Relaxed structures: Fm-3m Co(111) on P63mc GaN(0001)A

7 cells of Co(111) on 4 of GaN(0001)A, with [3-1-2] along [11-20]; the film is strained by −2.9% and −2.9% in the plane and +3.1% along its normal. The learned potential PET-MAD placed the film on the substrate, for up to three pairs of terminations. DFT then relaxed up to 6 Å on each side of the interface, with the rest of the substrate held and the rest of the film rigid, and the same atoms of each slab alone.

The interface (Co42Ga36N36), relaxed in r2SCAN+rVV10:
114
Lattice="6.3647 0 0 -3.1824 5.512 0 0 0 48" pbc="T T F"
N 1.593 0.886 6.872
N -0.026 3.689 6.873
N 3.21 3.69 6.872
Ga -1.589 4.594 7.416
Ga 0.217 1.96 7.479
Ga 2.969 1.961 7.477
Ga 1.592 4.343 7.479
N -0.011 1.831 9.412
N 3.195 1.831 9.411
N -1.59 4.594 9.435
N 1.592 4.606 9.411
Ga 1.593 0.893 10.046
Ga 4.774 0.918 10.044
Ga -0.022 3.688 10.046
Ga 3.207 3.688 10.046
N 1.591 0.919 11.995
N 4.774 0.919 11.995
N 0 3.675 11.995
N 3.182 3.675 11.995
Ga 0 1.837 12.634
Ga 3.182 1.837 12.634
Ga -1.591 4.593 12.634
Ga 1.591 4.593 12.634
N 0 1.837 14.586
N 3.182 1.837 14.586
N -1.591 4.593 14.586
N 1.591 4.593 14.586
Ga 1.591 0.919 15.225
Ga 4.774 0.919 15.225
Ga 0 3.675 15.225
Ga 3.182 3.675 15.225
N 1.591 0.919 17.177
N 4.774 0.919 17.177
N 0 3.675 17.177
N 3.182 3.675 17.177
Ga 0 1.837 17.816
Ga 3.182 1.837 17.816
Ga -1.591 4.593 17.816
Ga 1.591 4.593 17.816
N 0 1.837 19.769
N 3.182 1.837 19.769
N -1.591 4.593 19.769
N 1.591 4.593 19.769
Ga 1.591 0.919 20.408
Ga 4.774 0.919 20.408
Ga 0 3.675 20.408
Ga 3.182 3.675 20.408
N 1.591 0.919 22.36
N 4.774 0.919 22.36
N 0 3.675 22.36
N 3.182 3.675 22.36
Ga 0 1.837 22.999
Ga 3.182 1.837 22.999
Ga -1.591 4.593 22.999
Ga 1.591 4.593 22.999
N 3.186 1.848 24.938
N -1.604 4.592 24.938
N 1.598 4.584 24.937
N -0.001 1.837 24.964
Ga 1.617 0.909 25.562
Ga 4.751 0.9 25.561
Ga -0.006 3.702 25.562
Ga 3.182 3.675 25.61
N 1.634 0.911 27.503
N 4.741 0.882 27.502
N -0.019 3.717 27.502
N 3.181 3.675 27.574
Ga -0.003 1.837 27.887
Ga 3.204 1.832 28.265
Ga -1.601 4.618 28.271
Ga 1.571 4.573 28.27
N -0.013 1.84 29.748
Co 3.175 3.679 30.658
Co 0.467 0.485 30.823
Co 2.75 1.303 30.757
Co 4.942 2.11 30.823
Co 0.934 2.928 30.823
Co -0.921 4.496 30.757
Co 1.332 5.233 30.756
Co 5.442 0.79 32.812
Co 1.355 1.567 32.813
Co 3.611 2.368 32.822
Co -0.458 3.149 32.815
Co 1.825 3.947 32.822
Co -2.279 4.704 32.821
Co -0.008 5.51 32.832
Co 1.811 0.257 34.862
Co 4.083 1.049 34.863
Co -0.007 1.835 34.855
Co 2.265 2.623 34.864
Co -1.825 3.408 34.864
Co 0.451 4.197 34.862
Co 2.723 4.985 34.864
Co 0.449 0.52 36.912
Co 2.722 1.307 36.912
Co 4.995 2.095 36.912
Co 0.903 2.882 36.912
Co 3.176 3.67 36.912
Co -0.915 4.457 36.912
Co 1.358 5.245 36.912
Co 5.449 0.782 38.997
Co 1.358 1.57 38.997
Co 3.631 2.357 38.997
Co -0.461 3.145 38.997
Co 1.812 3.932 38.997
Co -2.279 4.72 38.997
Co -0.006 5.507 38.997
Co 1.812 0.257 41.083
Co 4.085 1.045 41.083
Co -0.006 1.832 41.083
Co 2.267 2.62 41.083
Co -1.825 3.407 41.083
Co 0.449 4.195 41.083
Co 2.722 4.982 41.083

The strained slab of Fm-3m Co(111) alone (Co42), relaxed in r2SCAN+rVV10:
42
Lattice="6.3647 0 0 -3.1824 5.512 0 0 0 24" pbc="T T F"
Co 0.45 0.522 6.923
Co 2.723 1.31 6.923
Co 4.996 2.097 6.923
Co 0.904 2.884 6.923
Co 3.178 3.672 6.923
Co -0.914 4.459 6.923
Co 1.359 5.247 6.923
Co 5.449 0.785 8.922
Co 1.358 1.573 8.922
Co 3.631 2.36 8.922
Co -0.461 3.147 8.922
Co 1.812 3.935 8.922
Co -2.279 4.722 8.922
Co -0.006 5.51 8.922
Co 1.816 0.264 10.99
Co 4.089 1.051 10.99
Co -0.003 1.839 10.99
Co 2.27 2.626 10.99
Co -1.821 3.414 10.99
Co 0.452 4.201 10.99
Co 2.725 4.989 10.99
Co 0.447 0.524 13.043
Co 2.72 1.312 13.043
Co 4.993 2.099 13.043
Co 0.902 2.887 13.043
Co 3.175 3.674 13.043
Co -0.917 4.462 13.043
Co 1.356 5.249 13.043
Co 5.448 0.787 15.128
Co 1.356 1.574 15.128
Co 3.63 2.362 15.128
Co -0.462 3.149 15.128
Co 1.811 3.937 15.128
Co -2.281 4.724 15.128
Co -0.007 5.511 15.128
Co 1.811 0.262 17.214
Co 4.084 1.049 17.214
Co -0.007 1.837 17.214
Co 2.266 2.624 17.214
Co -1.826 3.412 17.214
Co 0.447 4.199 17.214
Co 2.72 4.986 17.214
